Rb2CdHfS4 (P-6m2)

Rb2CdHfS4 was derived from Rb2CdHfSe4 (P-6m2; itself a randomly generated crystal) by replacing Se by S.

VASP relaxed the cell in PBE, with PBE PAW potentials (S, Rb_sv, Cd, Hf_pv), a 450 eV cutoff, Gaussian smearing of 0.1 eV. A copy was also relaxed with the machine-learned potential PET-OMat-S.

Computing times, on virtual CPUs of a shared server
Method | k-points | One run
PBE (VASP) | 10×10×3 | 3.5 min on 1 CPU
SCAN (VASP) | 10×10×3 | 8.5 min on 1 CPU
PET-OMat-S | n/a | under 1 s on 1 CPU
One run is the wall time to compute the 8-atom cell from scratch, at fixed geometry with those k-points, plus any analysis of its bands, orbitals and charges, which differs between methods.

A machine-learned potential finds that this structure, once disturbed, distorts and gains at least 164 meV per atom. The density of states is a broadened average over interpolated bands, and can be 20% or more from the value at the Fermi level itself. The formation energy's elemental references include the S8 molecule. A review of the runs doubts the density of states, as the average over energy may be far from the value at the Fermi level itself, and can even change the other way.

Formation energy (eV/atom): PBE gives −0.874, PET-OMat-S gives −0.888
Volume per atom (Å³): PBE gives 32.20, PET-OMat-S gives 32.26
Density of states at E_F (states/eV per atom): PBE gives 0.44

It has no band gap in PBE, and the states at the Fermi level are mainly S p.

At 0 K, PET-OMat-S finds almost no stiffness against one strain.

data_Rb2CdHfS4
_symmetry_space_group_name_H-M 'P-6m2'
_symmetry_Int_Tables_number 187
_cell_length_a 4.508
_cell_length_b 4.508
_cell_length_c 14.639
_cell_angle_alpha 90
_cell_angle_beta 90
_cell_angle_gamma 120
loop_
_atom_site_label
_atom_site_fract_x
_atom_site_fract_y
_atom_site_fract_z
S1 0 0 0.1642
S2 0.6667 0.3333 0
S3 0.6667 0.3333 0.5
Rb1 0.3333 0.6667 0.2773
Cd1 0 0 0.5
Hf1 0 0 0